Relaxed structures: amorphous SiO2/HfO2 with an oxide layer of 50% Rb and 50% Y

Each slab has the added oxide between SiO2 below and HfO2 above. Learned potentials melted, quenched and relaxed it. DFT then relaxed only its middle, for up to 12 steps.

A slab (Hf24O104Rb4Si24Y4), relaxed in r2SCAN:
160
Lattice="10.5 0 0 0 10.5 0 0 0 29" pbc="T T F"
O 1.194 2.421 5.045
O 9.444 0.815 5.405
O 1.853 4.984 5.428
O 3.773 2.955 5.47
O 1.628 7.661 5.523
O 3.962 6.274 5.749
O 5.391 8.342 5.679
O 7.312 9.922 5.704
O 5.031 0.62 5.819
Si 2.246 3.444 5.763
O 1.341 10.381 5.824
Si 0.433 1.247 5.867
O 9.752 8.802 5.993
Si 2.404 6.354 6.118
O 6.418 5.698 6.25
Si 0.856 8.887 6.261
Si 5.823 9.786 6.293
Si 8.786 10.09 6.256
Si 4.861 2.137 6.377
O 6.269 3.005 6.389
Si 5.295 6.881 6.393
Si 6.443 4.4 7.242
O 0.125 1.775 7.37
O 2.088 3.343 7.362
O 2.34 6.485 7.747
O 4.353 1.982 7.929
O 1.108 8.76 7.859
O 5.719 9.681 7.921
O 8.699 10.322 7.872
O 5.27 7.155 7.995
O 5.158 4.375 8.238
O 7.704 4.504 8.273
Si 0.986 2.712 8.35
Si 1.553 7.498 8.76
Si 5.941 8.342 8.85
O 0.121 3.906 8.998
Si 4.644 3.072 9.076
O 7.511 8.334 9.146
Si 8.1 9.872 9.289
O 7.059 0.583 9.526
O 0.439 6.606 9.452
O 1.34 1.672 9.577
O 3.284 3.142 9.905
Si 7.772 4.465 9.909
O 2.498 8.212 9.954
Si 0.085 5.138 10.137
O 5.075 8.72 10.121
O 5.61 2.484 10.236
O 8.124 2.938 10.386
O 8.968 5.399 10.386
O 3.278 0.267 10.589
Si 2.611 1.788 10.562
Si 7.009 1.784 10.576
O 6.419 4.951 10.666
Si 3.624 9.162 10.666
O 8.791 9.773 10.76
O 0.767 4.918 11.528
O 7.282 1.114 12.036
O 2.422 2.303 12.087
Si 5.687 5.159 12.125
O 4.108 4.675 12.191
O 5.709 6.787 12.208
O 3.976 8.816 12.243
Si 8.016 10.149 12.181
O 6.824 9.095 12.592
Si 5.419 8.223 12.905
Si 3.451 3.329 12.956
Rb 8.789 6.64 12.979
O 9.346 10.28 13.091
O 4.74 2.408 13.209
Rb 10.196 2.825 13.223
O 6.552 4.542 13.339
Rb 2.064 6.552 13.387
Rb 3.114 0.161 14.084
O 2.58 3.76 14.246
O 5.076 7.989 14.435
Hf 6.134 2.826 14.644
Si 9.844 9.967 14.629
O 10.364 8.447 14.797
O 8.004 2.278 15.039
O 0.444 0.55 15.179
O 5.378 1.086 15.345
O 8.443 10.038 15.451
O 7.812 6.706 15.647
O 5.06 4.158 15.691
Y 5.812 6.285 15.673
Y 3.035 3.775 16.441
O 2.918 1.348 16.585
Y 9.054 8.05 16.576
Hf 8.233 1.177 16.733
O 2.103 5.574 17.081
Hf 1.025 0.958 17.176
Hf 4.929 1.028 17.204
O 9.928 2.301 17.236
O 6.593 2.398 17.28
O 6.742 10.326 17.475
O 9.754 10.228 17.555
O 5.397 6.384 17.735
O 10.075 6.657 17.97
O 1.531 2.693 18.444
O 4.417 2.725 18.366
O 4.497 9.886 18.431
O 1.523 9.925 18.464
Hf 1.434 6.166 18.806
O 8.266 1.542 19.096
Hf 9.915 2.837 19.241
Hf 6.65 2.878 19.213
O 8.263 4.13 19.163
O 8.257 8.63 19.215
O 2.921 7.523 19.292
Hf 6.502 9.717 19.315
Hf 4.571 6.256 19.452
Hf 10.045 9.716 19.466
O 2.963 4.91 19.601
Y 8.779 6.227 19.599
Hf 3.056 9.595 19.704
Hf 3.054 2.842 19.787
O 0.241 4.735 19.928
O 5.922 1.06 20.035
O 0.142 1.073 20.064
O 5.721 4.581 20.051
O 0.398 7.999 20.066
O 5.626 8.017 20.054
O 2.872 0.97 20.255
O 4.316 2.809 21.654
O 9.567 2.81 21.652
O 4.315 6.312 21.652
O 9.565 6.312 21.651
O 4.315 9.809 21.651
O 9.566 9.812 21.65
O 1.594 2.803 21.848
O 6.844 2.804 21.849
O 1.594 6.302 21.848
O 6.844 6.302 21.85
O 1.594 9.803 21.848
O 6.844 9.803 21.847
Hf 0.48 1.053 22.137
Hf 5.731 1.053 22.136
Hf 0.481 4.553 22.136
Hf 5.731 4.555 22.137
Hf 0.482 8.053 22.134
Hf 5.731 8.053 22.136
Hf 3.067 2.802 23.238
Hf 8.318 2.804 23.238
Hf 3.066 6.303 23.237
Hf 8.318 6.303 23.236
Hf 3.067 9.802 23.236
Hf 8.317 9.803 23.237
O 4.362 1.055 23.608
O 9.613 1.058 23.61
O 4.362 4.557 23.609
O 9.613 4.559 23.606
O 4.362 8.058 23.609
O 9.613 8.058 23.607
O 1.922 1.052 23.662
O 7.172 1.053 23.661
O 1.921 4.552 23.663
O 7.172 4.553 23.665
O 1.921 8.052 23.66
O 7.172 8.053 23.662

A slab (Hf24O104Rb4Si24Y4), relaxed in r2SCAN:
160
Lattice="10.5 0 0 0 10.5 0 0 0 29" pbc="T T F"
O 4.05 3.231 5.12
O 6.595 4.036 5.192
O 1.349 4.02 5.372
O 7.47 6.649 5.383
O 6.12 1.372 5.529
O 5.039 7.69 5.538
O 3.249 5.728 5.602
Si 5.555 2.891 5.704
O 6.96 9.418 5.739
O 9.084 4.483 5.791
Si 2.902 4.169 5.852
Si 7.578 5.099 5.957
Si 6.583 7.89 6.019
O 8.576 0.774 6.211
Si 0.034 3.964 6.357
Si 3.808 7.034 6.367
Si 7.029 0.372 6.465
O 2.605 8.134 6.476
O 0.008 2.388 6.744
O 0.534 10.145 6.708
Si 9.966 0.881 7.021
O 5.448 2.96 7.311
O 2.979 3.756 7.444
Si 1.488 8.949 7.362
O 0.316 5.029 7.548
O 6.995 5.216 7.492
O 6.71 7.757 7.643
O 4.504 6.445 7.741
O 0.514 7.755 7.918
O 6.599 0.377 8.09
Si 6.077 6.374 8.21
Si 4.164 3.02 8.268
O 2.411 9.719 8.448
O 9.461 0.794 8.551
Si 0.559 6.25 8.559
O 3.743 1.508 8.676
Si 2.554 0.614 9.288
O 1.986 6.378 9.363
O 1.189 1.498 9.457
O 9.87 6.077 9.618
Si 6.448 10.182 9.59
O 4.799 3.447 9.756
O 6.15 6.418 9.808
Si 10.142 1.279 9.912
O 5.364 8.979 9.907
O 7.844 9.579 10.163
O 6.081 1.025 10.445
O 9.421 2.626 10.469
O 3.058 0.402 10.774
Si 5.426 7.545 10.793
Si 5.584 2.499 10.866
Si 2.292 6.968 10.868
O 10.057 0.054 11.019
O 3.919 6.803 11.014
Si 9.936 6.273 11.226
O 6.915 3.312 11.408
O 2.118 8.502 11.37
Si 8.881 9.357 11.392
O 9.394 7.802 11.451
Si 8.578 3.413 11.673
O 1.034 6.188 11.686
O 9.047 5.003 11.78
O 4.514 2.165 12.124
Si 3.195 1.099 12.211
O 6.189 7.677 12.171
O 1.895 1.78 12.835
Si 2.398 8.97 12.943
O 8.46 9.829 12.86
O 8.924 2.646 13.026
O 3.518 10.213 13.066
Rb 4.634 5.235 13.206
Y 10.343 0.89 13.32
O 0.958 9.497 13.479
O 2.819 7.725 13.864
Rb 6.719 1.045 14.016
Y 7.335 7.912 14.195
O 9.224 7.079 14.559
O 5.78 6.765 15.087
Y 0.582 7.957 15.149
O 9.68 0.909 15.341
Rb 9.631 4.436 15.32
Rb 3.584 1.134 15.532
Y 3.938 7.709 15.887
O 7.79 9.615 15.88
O 5.177 9.465 16.002
O 1.614 6.305 16.182
O 2.244 9.322 16.17
Si 9.129 10.387 16.456
O 10.204 9.214 16.863
Hf 6.386 9.368 17.491
O 8.434 0.698 17.763
O 5.793 0.929 17.836
O 5.288 7.447 17.777
O 0.397 4.103 17.923
O 0.49 0.939 18.025
O 2.925 4.142 17.983
O 5.647 4.211 17.962
O 8.125 4.287 17.959
O 7.823 7.747 18.029
Hf 1.671 9.698 18.001
O 2.966 0.898 18.064
Hf 1.68 5.813 18.074
O 2.62 7.724 18.163
Hf 6.813 2.566 18.406
Hf 6.735 5.993 18.353
Hf 1.585 2.537 18.552
O 10.492 6.27 19.141
Hf 9.501 4.328 19.436
O 5.358 9.433 19.359
Hf 4.351 0.7 19.513
Hf 9.564 0.69 19.539
Hf 4.253 4.256 19.543
Hf 4.12 7.751 19.519
Hf 9.219 7.904 19.51
O 0.138 9.35 19.462
O 5.426 2.502 19.836
O 5.394 6.006 19.828
O 8.137 2.46 19.906
O 0.126 2.565 19.924
O 2.851 5.907 19.94
O 2.906 9.577 19.943
O 8.09 5.985 19.965
O 8.172 9.623 20.018
O 2.915 2.555 20.054
O 4.037 0.774 21.643
O 9.285 0.774 21.636
O 4.034 4.27 21.643
O 9.283 4.271 21.638
O 4.031 7.768 21.637
O 9.281 7.77 21.632
O 1.506 0.773 21.837
O 6.753 0.769 21.833
O 1.504 4.271 21.837
O 6.753 4.268 21.836
O 1.5 7.771 21.826
O 6.751 7.77 21.826
Hf 2.62 2.523 22.128
Hf 7.869 2.52 22.12
Hf 2.617 6.022 22.121
Hf 7.867 6.02 22.115
Hf 2.617 9.52 22.119
Hf 7.867 9.52 22.113
Hf 0.031 0.77 23.224
Hf 5.282 0.767 23.228
Hf 0.029 4.271 23.226
Hf 5.281 4.269 23.229
Hf 0.028 7.77 23.218
Hf 5.281 7.768 23.221
O 3.983 2.523 23.607
O 6.426 2.517 23.647
O 9.232 2.523 23.598
O 1.173 6.023 23.645
O 3.982 6.023 23.599
O 6.425 6.021 23.643
O 9.23 6.026 23.594
O 1.175 9.518 23.643
O 3.984 9.519 23.593
O 6.427 9.516 23.643
O 9.233 9.521 23.588
O 1.174 2.521 23.651

A slab (Hf24O104Rb4Si24Y4), relaxed in r2SCAN:
160
Lattice="10.5 0 0 0 10.5 0 0 0 29" pbc="T T F"
O 5.556 5.339 5.108
O 2.915 6.08 5.135
O 3.831 10.454 5.147
O 4.749 7.971 5.228
O 6.627 9.704 5.251
O 1.243 9.675 5.382
Si 4.431 6.442 5.613
O 9.223 9.119 5.65
O 7.293 3.114 5.66
Si 5.069 9.499 5.687
O 1.045 4.351 5.769
O 0.517 7.113 5.767
Si 2.395 0.167 5.945
O 1.891 1.73 6
Si 1.555 5.878 6.024
O 9.864 2.401 6.071
Si 6.113 4.17 6.106
Si 0.204 8.68 6.158
Si 7.862 9.688 6.328
Si 0.844 2.901 6.505
Si 8.362 2.306 6.637
O 4.822 3.277 6.579
O 8.015 0.734 6.816
O 4.457 6.346 7.227
O 5.171 9.845 7.286
O 6.718 4.893 7.445
O 2.683 10.059 7.432
O 7.599 8.615 7.543
O 1.917 5.953 7.605
O 0.293 8.938 7.765
O 8.348 3.036 8.108
O 0.941 3.118 8.118
Si 4.509 2.993 8.158
Si 3.371 5.82 8.29
Si 4.021 10.445 8.268
O 3.85 1.557 8.357
Si 7.117 3.914 8.689
O 3.652 4.265 8.707
O 5.854 3.039 9.108
Si 7.293 9.168 9.06
Si 10.156 8.563 9.193
O 9.758 6.983 9.331
O 8.853 9.563 9.441
O 6.445 0.016 9.484
O 3.274 6.801 9.57
O 3.929 9.439 9.58
Si 0.703 3.014 9.749
O 7.892 4.877 9.793
O 6.758 7.951 9.943
O 0.06 4.522 10.126
Si 9.34 5.609 10.187
O 10.27 1.856 10.316
O 0.614 9.271 10.276
O 2.204 2.834 10.444
Si 3.687 8.08 10.493
Si 6.044 0.564 11.042
O 4.674 1.468 10.984
Y 9.257 0.298 11.423
Si 3.118 1.873 11.43
O 4.856 7.501 11.425
O 2.367 0.454 11.481
O 7.33 1.339 11.584
Si 6.395 8.157 11.573
O 2.522 8.368 11.622
Si 1.48 9.623 11.639
O 9.222 6.154 11.708
O 8.209 8.757 11.861
O 5.814 9.695 11.91
Rb 6.056 3.977 12.341
Rb 1.862 5.484 12.63
O 6.901 6.977 12.653
Si 8.532 7.346 12.652
O 0.367 9.87 12.743
O 3.299 2.749 12.754
O 9.281 7.43 14.006
Si 3.611 2.598 14.445
Rb 4.001 8.914 14.526
O 5.063 3.167 14.72
O 3.168 1.08 14.842
O 1.919 6.965 15.042
O 2.383 3.504 15.071
Y 0.219 8.189 15.496
Rb 7.719 4.737 15.634
Y 1.362 1.573 16.131
Y 1.472 5.157 16.239
O 0.03 10.311 16.264
O 10.497 3.299 16.417
O 10.085 6.416 16.445
O 3.304 1.482 17.919
O 3.295 5.051 17.881
O 8.676 1.489 18.041
O 0.675 8.384 18.048
O 3.401 8.511 18.03
O 8.667 8.485 18.017
O 5.807 1.491 18.137
O 8.625 4.917 18.13
O 5.819 4.986 18.07
O 5.847 8.486 18.085
O 0.687 1.475 18.221
O 0.667 5.007 18.305
Hf 9.853 10.218 18.268
Hf 4.611 3.226 18.389
Hf 9.846 3.217 18.379
Hf 9.797 6.719 18.417
Hf 4.573 6.767 18.48
Hf 4.573 10.236 18.496
Hf 7.285 1.471 19.586
Hf 7.23 4.951 19.618
Hf 1.947 8.483 19.595
Hf 7.27 8.497 19.574
Hf 2.021 1.492 19.675
Hf 2.033 4.995 19.703
O 3.174 3.25 19.795
O 8.351 10.227 19.808
O 8.328 3.201 19.898
O 3.144 6.738 19.872
O 8.294 6.731 19.855
O 3.145 10.253 19.886
O 5.794 3.259 20.037
O 0.602 10.178 20.015
O 0.632 3.211 20.094
O 5.794 6.725 20.064
O 0.613 6.773 20.104
O 5.824 10.214 20.069
O 6.984 1.477 21.749
O 1.734 1.477 21.751
O 1.736 4.977 21.753
O 6.985 4.979 21.751
O 1.738 8.472 21.756
O 6.986 8.475 21.752
O 4.458 1.485 21.945
O 9.707 1.476 21.943
O 4.456 4.987 21.947
O 9.708 4.98 21.947
O 4.458 8.482 21.947
O 9.71 8.476 21.947
Hf 0.323 3.228 22.234
Hf 5.573 3.236 22.233
Hf 0.327 6.728 22.239
Hf 5.575 6.734 22.235
Hf 0.323 10.227 22.234
Hf 5.573 10.233 22.233
Hf 2.987 1.483 23.335
Hf 8.235 1.476 23.334
Hf 2.987 4.984 23.339
Hf 8.238 4.978 23.336
Hf 2.99 8.481 23.34
Hf 8.239 8.476 23.336
O 1.691 3.233 23.709
O 6.941 3.231 23.707
O 1.696 6.728 23.714
O 6.946 6.729 23.709
O 1.692 10.233 23.709
O 6.94 10.231 23.708
O 4.134 3.235 23.759
O 9.383 3.225 23.757
O 4.139 6.735 23.766
O 9.388 6.729 23.764
O 4.133 10.235 23.758
O 9.383 10.227 23.758

A slab (Hf24O104Rb4Si24Y4), relaxed in r2SCAN:
160
Lattice="10.5 0 0 0 10.5 0 0 0 29" pbc="T T F"
O 7.792 6.409 5.177
O 9.318 0.576 5.29
O 6.5 4.325 5.329
O 5.131 6.697 5.285
O 0.735 9.336 5.314
O 4.4 3.028 5.367
O 9.634 3.344 5.46
O 7.236 1.981 5.615
O 1.735 3.892 5.552
O 2.828 7.731 5.574
O 10.344 5.91 5.668
Si 6.416 5.857 5.751
Si 5.953 2.95 5.931
O 9.013 8.357 5.93
Si 8.843 1.992 5.95
Si 9.833 9.723 6.026
Si 0.259 4.372 6.071
Si 9.035 6.769 6.132
Si 2.049 9.017 6.171
Si 3.193 3.701 6.28
O 2.794 10.474 6.279
Si 3.943 6.858 6.387
O 3.531 5.275 6.761
O 3.059 2.506 7.402
O 6.294 5.914 7.38
O 9.304 1.963 7.519
O 5.747 2.725 7.52
Si 2.815 0.906 7.632
O 4.352 7.884 7.623
O 9.842 10.011 7.626
O 0.318 4.396 7.698
O 8.743 6.346 7.705
O 1.593 8.544 7.654
O 1.346 0.961 8.322
Si 10.226 0.905 8.353
O 3.918 0.04 8.517
Si 7.461 5.685 8.482
O 7.516 4.09 8.799
Si 4.282 8.989 8.851
O 6.82 1.018 9.147
Si 6.62 2.694 9.15
Si 1.474 8.034 9.181
Si 0.544 4.835 9.263
O 1.086 6.427 9.287
O 5.795 9.097 9.383
Rb 3.965 5.561 9.505
O 2.997 8.352 9.74
O 9.876 0.877 9.889
O 7.053 6.413 9.862
O 5.252 3.102 10.035
O 1.696 4.034 10.116
O 9.722 4.529 10.139
O 0.33 8.794 10.057
Si 6.748 10.23 10.143
O 8.254 9.481 10.388
Si 9.781 9.934 10.615
O 7.632 2.758 10.656
Si 8.857 3.586 11.231
Si 6.402 6.482 11.341
O 5.117 7.422 11.498
Si 5.169 3.494 11.6
O 6.183 10.376 11.622
O 1.743 1.874 11.738
Si 2.004 3.51 11.684
O 3.594 3.826 11.859
O 5.94 4.954 11.871
O 9.77 2.448 12.018
O 10.364 10.315 12.099
Rb 10.262 6.838 12.406
O 7.437 7.08 12.442
Si 0.38 1.342 12.497
O 8.644 4.604 12.458
O 5.635 2.451 12.71
O 1.2 4.278 12.85
Y 5.988 8.742 12.983
Y 7.096 5.351 14.049
O 0.461 1.544 14.075
Y 9.876 3.535 14.145
Si 6.277 2.29 14.197
O 7.761 2.912 14.299
O 5.808 7.289 14.603
O 6.09 0.735 14.699
O 9.131 5.553 14.891
O 5.441 3.382 15.123
Rb 2.78 4.836 15.494
Rb 2.022 0.177 15.953
O 6.83 5.336 16.282
Hf 6.136 0.328 16.722
Y 6.037 7.413 16.684
O 0.02 4.069 16.794
Hf 9.179 5.591 16.879
O 7.428 9.224 16.884
O 0.049 6.981 17.045
O 4.688 9.407 17.042
O 7.338 1.96 17.066
Hf 6.056 3.633 17.09
O 4.729 1.737 17.248
O 4.269 7.044 17.94
O 1.004 1.806 18.025
O 4.317 4.134 18.024
O 7.805 6.951 18.101
O 7.79 4.051 18.271
O 0.989 9.256 18.313
Hf 0.666 3.782 18.705
O 6.566 0.236 18.84
O 1.911 5.466 18.766
Hf 0.693 7.254 18.892
Hf 4.173 8.996 18.936
Hf 7.869 9.098 18.853
O 9.158 0.245 19.062
Hf 7.861 1.92 19.057
Hf 4.109 2.053 19.112
O 9.852 5.436 19.092
O 3.162 0.243 19.204
Hf 0.715 0.395 19.274
Hf 3.917 5.714 19.302
Hf 7.76 5.618 19.578
O 5.999 2.658 19.678
O 9.615 2.819 19.741
O 2.505 3.076 19.736
O 5.862 5.419 19.738
O 2.653 7.876 19.726
O 6.018 8.397 19.661
O 9.486 8.123 19.75
O 0.773 1.54 21.326
O 4.27 1.541 21.326
O 7.771 1.542 21.327
O 0.773 6.792 21.318
O 4.273 6.793 21.317
O 7.774 6.792 21.319
O 0.773 4.067 21.516
O 4.269 4.067 21.513
O 7.771 4.069 21.515
O 0.772 9.319 21.515
O 4.277 9.32 21.514
O 7.776 9.321 21.512
Hf 2.521 2.95 21.808
Hf 6.02 2.953 21.805
Hf 9.521 2.952 21.807
Hf 2.525 8.204 21.798
Hf 6.026 8.204 21.799
Hf 9.523 8.203 21.801
Hf 0.773 0.287 22.909
Hf 4.275 0.287 22.908
Hf 7.774 0.288 22.909
Hf 0.774 5.54 22.903
Hf 4.272 5.54 22.901
Hf 7.773 5.54 22.903
O 2.52 1.58 23.284
O 6.018 1.585 23.281
O 9.524 1.583 23.281
O 2.523 4.39 23.332
O 6.02 4.394 23.327
O 9.521 4.392 23.33
O 2.521 6.832 23.27
O 6.023 6.835 23.273
O 9.525 6.833 23.275
O 2.525 9.638 23.328
O 6.028 9.641 23.33
O 9.521 9.639 23.333

A slab (Hf24O104Rb4Si24Y4), relaxed in r2SCAN:
160
Lattice="10.5 0 0 0 10.5 0 0 0 29" pbc="T T F"
O 3.676 7.601 5.11
O 3.082 10.198 5.244
O 5.307 5.463 5.325
O 2.122 2.226 5.407
O 2.661 4.949 5.401
O 0.123 4.007 5.602
O 5.762 9.239 5.617
Si 3.829 6.07 5.707
O 0.396 0.261 5.835
Si 4.127 9.036 5.789
O 7.866 4.524 5.859
O 7.292 7.121 5.85
O 8.358 9.813 5.914
Si 1.979 0.696 5.983
O 8.884 2.026 5.96
Si 1.704 3.715 5.963
Si 6.698 5.622 6.206
Si 9.169 3.607 6.284
Si 7.172 8.71 6.283
Si 9.377 0.523 6.412
O 3.804 6.419 7.29
O 4.008 9.13 7.406
O 2.336 0.606 7.577
O 1.901 3.538 7.566
O 6.119 5.39 7.758
O 9.402 3.874 7.869
O 7.287 8.563 7.917
O 9.405 0.626 8.039
O 8.967 6.445 8.153
Si 3.455 10.267 8.401
Si 4.685 5.792 8.481
Si 9.754 5.168 8.774
O 0.86 5.498 8.826
Si 8.414 7.812 8.827
O 4.608 0.813 8.924
Si 2.043 4.328 8.978
O 3.617 4.746 9.117
O 9.441 8.941 9.269
Si 8.873 10.487 9.42
O 7.276 0.287 9.615
O 2.843 9.457 9.689
O 5.106 6.719 9.767
Si 5.715 0.364 10.081
O 7.652 7.363 10.174
O 1.705 3.481 10.291
O 9.356 5.12 10.353
O 5.286 9.31 10.395
O 8.668 2.749 10.604
O 6.789 4.881 10.6
O 9.681 0.414 10.741
Si 3.844 8.718 10.75
Si 6.432 6.488 10.76
Si 8.199 4.229 11.075
O 5.416 1.393 11.26
Si 9.502 1.753 11.623
Rb 0.22 7.52 11.626
O 3.18 7.845 11.806
Si 1.744 3.279 11.939
O 0.521 2.119 12.095
O 3.326 2.825 12.265
O 6.216 6.857 12.287
Si 4.656 1.835 12.649
O 8.192 4.157 12.705
O 1.266 4.494 12.832
O 8.465 1.565 12.854
O 5.767 9.364 12.949
Si 6.742 8.161 13.316
O 8.338 8.268 13.277
O 5.959 2.696 13.357
O 4.042 0.743 13.593
Si 7.599 2.789 13.561
Rb 3.851 5.717 13.555
Rb 1.361 10.383 13.86
O 0.149 7.074 14.206
Y 10.098 4.912 14.615
O 2.721 7.898 14.843
Y 4.529 9.277 14.849
O 6.359 7.834 14.881
O 8.225 3.031 14.993
Si 1.292 7.363 15.368
Y 8.75 7.969 15.503
Rb 4.144 2.592 15.867
O 8.618 5.893 15.939
O 1.293 5.852 16.031
O 0.316 0.633 16.109
O 0.243 3.519 16.093
O 0.455 8.467 16.223
O 3.73 0.04 16.305
O 7.93 0.489 16.345
Hf 9.367 1.91 16.473
Hf 0.663 4.787 17.729
Hf 0.556 9.957 17.701
O 5.454 6.427 17.812
O 8.959 8.825 17.812
O 5.683 1.144 17.933
O 8.982 3.409 17.883
O 2.498 3.682 17.929
Y 7.492 5.17 17.86
O 5.726 9.133 17.947
O 5.579 3.863 17.962
O 2.381 8.896 17.993
Hf 3.956 10.419 18.248
Hf 7.365 10.411 18.18
O 9.615 0.924 18.408
O 1.893 0.859 18.501
Hf 3.991 5.218 18.506
O 2.075 6.106 18.526
O 9.829 6.081 18.534
Hf 5.748 7.74 19.412
Hf 5.749 2.515 19.452
O 7.429 6.63 19.467
Hf 9.114 7.713 19.5
Hf 2.338 2.487 19.551
Hf 2.359 7.788 19.605
O 7.427 1.333 19.663
O 4.029 1.433 19.715
Hf 9.061 2.495 19.668
O 0.48 3.476 19.817
O 0.462 8.729 19.848
O 4.077 6.659 19.915
O 7.486 9.099 19.943
O 7.491 3.827 19.959
O 3.993 3.889 20.018
O 3.991 9.123 19.954
O 2.233 0.312 21.584
O 5.733 0.315 21.578
O 9.224 0.314 21.581
O 2.235 5.564 21.588
O 5.738 5.567 21.59
O 9.227 5.565 21.592
O 2.238 3.035 21.777
O 5.735 3.038 21.782
O 9.233 3.039 21.78
O 2.237 8.285 21.78
O 5.739 8.285 21.783
O 9.236 8.285 21.78
Hf 0.486 4.152 22.069
Hf 3.986 4.152 22.071
Hf 7.484 4.155 22.074
Hf 0.485 9.4 22.065
Hf 3.988 9.399 22.064
Hf 7.486 9.401 22.064
Hf 2.236 1.562 23.167
Hf 5.734 1.561 23.167
Hf 9.232 1.564 23.166
Hf 2.237 6.815 23.172
Hf 5.738 6.814 23.177
Hf 9.235 6.815 23.176
O 0.478 0.267 23.537
O 3.988 0.265 23.537
O 7.481 0.268 23.538
O 0.487 5.518 23.544
O 3.986 5.517 23.546
O 0.487 2.708 23.589
O 3.983 2.707 23.596
O 7.484 2.71 23.596
O 7.483 5.518 23.554
O 0.486 7.961 23.594
O 3.987 7.96 23.594
O 7.489 7.963 23.598

A slab (Hf24O104Rb4Si24Y4), relaxed in r2SCAN:
160
Lattice="10.5 0 0 0 10.5 0 0 0 29" pbc="T T F"
O 2.317 4.683 5.067
O 10.159 4.002 5.229
O 4.77 3.497 5.261
O 4.715 6.122 5.338
O 7.372 3.883 5.619
Si 3.841 4.795 5.66
O 1.594 2.268 5.841
Si 1.159 3.825 5.856
O 6.919 7.622 5.871
O 6.469 1.469 6.093
Si 6.066 3.047 6.144
O 2.811 0.039 6.213
Si 8.874 3.632 6.181
O 8.157 9.908 6.214
Si 5.41 7.195 6.348
O 4.389 8.449 6.416
O 8.982 2.022 6.474
O 9.612 7.793 6.628
Si 7.846 0.887 6.77
Si 8.081 8.376 6.755
Si 2.26 1.358 6.99
Si 3.17 9.232 7.107
O 3.602 4.779 7.259
O 1.856 8.238 7.273
O 1.033 4.197 7.442
O 8.996 4.578 7.504
O 5.712 3.369 7.715
Si 0.318 7.854 7.749
O 3.384 2.216 7.802
O 5.585 6.609 7.863
O 1.217 0.791 8.092
Si 4.162 3.597 8.201
O 7.567 8.204 8.315
O 7.768 0.681 8.356
Si 10.361 4.846 8.356
O 0.245 6.421 8.522
O 3.718 9.927 8.483
O 10.392 9.069 8.725
Si 6.588 7.13 9.01
Si 0.558 10.436 9.291
O 4.168 4.183 9.688
O 5.656 0.613 9.76
Si 7.167 1.113 9.777
O 10.074 4.083 9.778
O 7.373 5.941 9.756
Si 4.152 0.045 9.926
O 9.952 0.909 9.916
O 7.614 2.698 9.977
O 5.702 7.848 10.129
O 3.458 1.399 10.509
O 1.463 10.023 10.581
Si 8.867 3.455 10.718
O 3.909 9.328 11.002
O 7.794 0.358 11.097
Si 4.298 4.822 11.174
O 3.74 6.396 11.207
Si 4.599 7.849 11.299
Si 9.302 0.849 11.409
Si 7.277 5.759 11.396
O 8.399 4.63 11.709
O 5.834 4.978 11.678
O 9.426 2.404 11.84
Si 3.322 1.99 12.041
O 3.449 3.674 12.031
O 7.644 7.051 12.2
Si 1.263 10.409 12.178
O 1.797 1.452 12.413
O 10.13 10.392 12.383
O 5.145 8.107 12.766
Rb 0.79 5.154 12.975
O 4.323 1.313 13.079
O 1.885 9.339 13.203
Y 7.284 8.514 13.764
Y 4.081 9.755 13.894
O 7.42 0.207 14.221
Rb 6.694 3.294 14.511
O 9.35 8.888 15.036
O 0.319 0.598 15.157
O 4.852 5.398 15.226
O 1.209 6.941 15.235
O 5.402 8.659 15.233
O 7.578 7.039 15.332
Hf 1.013 9.039 15.309
Hf 8.68 0.346 15.652
O 0.841 4.235 15.726
O 2.807 9.899 15.68
O 8.948 2.311 16.049
Hf 5.687 6.911 16.118
Hf 0.41 2.19 16.349
Si 0.808 5.771 16.339
Hf 8.76 7.846 16.806
Y 3.905 4.397 16.9
O 9.842 6.157 16.93
O 0.306 8.795 17.147
O 7.774 9.802 17.132
O 4.972 2.308 17.222
Y 3.768 0.519 17.371
O 2.151 2.39 17.546
O 1.881 5.725 17.583
O 4.421 6.515 17.66
O 10.353 0.882 17.789
O 5.951 4.52 17.833
O 7.077 7.111 17.849
O 5.176 9.709 18.52
O 2.505 9.709 18.698
Hf 0.424 9.808 18.944
Hf 5.495 2.868 19.122
Hf 5.742 6.188 19.166
O 9.099 8.965 19.177
Hf 7.182 9.672 19.187
O 3.744 4.177 19.278
Rb 9.047 2.742 19.429
Hf 2.322 6.147 19.54
O 3.939 1.474 19.571
Hf 2.292 2.619 19.606
Rb 9.257 6.132 19.613
O 6.719 1.068 19.819
O 3.962 7.307 19.935
O 1.185 7.724 20.001
Hf 3.902 9.261 19.969
O 1.058 1.024 20.113
O 1.225 4.422 20.076
O 6.403 8.029 20.146
O 6.398 4.455 20.166
O 2.543 2.663 21.748
O 2.539 6.17 21.746
O 2.545 9.661 21.744
O 7.794 2.66 21.751
O 7.791 6.159 21.75
O 7.796 9.655 21.752
O 0.018 2.663 21.94
O 5.27 2.661 21.945
O 0.014 6.164 21.939
O 5.266 6.161 21.942
O 0.019 9.662 21.939
O 5.271 9.661 21.944
Hf 1.136 0.912 22.229
Hf 6.386 0.91 22.237
Hf 1.132 4.415 22.23
Hf 6.383 4.413 22.236
Hf 1.135 7.913 22.228
Hf 6.384 7.911 22.235
Hf 3.798 2.66 23.332
Hf 9.05 2.66 23.332
Hf 3.795 6.163 23.33
Hf 9.048 6.161 23.332
Hf 3.798 9.66 23.329
Hf 9.053 9.658 23.331
O 2.507 0.914 23.701
O 7.759 0.913 23.707
O 2.503 4.417 23.701
O 7.757 4.413 23.706
O 2.506 7.918 23.701
O 7.757 7.91 23.708
O 4.947 0.91 23.758
O 10.199 0.91 23.752
O 4.944 4.412 23.758
O 10.197 4.412 23.755
O 4.946 7.909 23.757
O 10.199 7.912 23.755
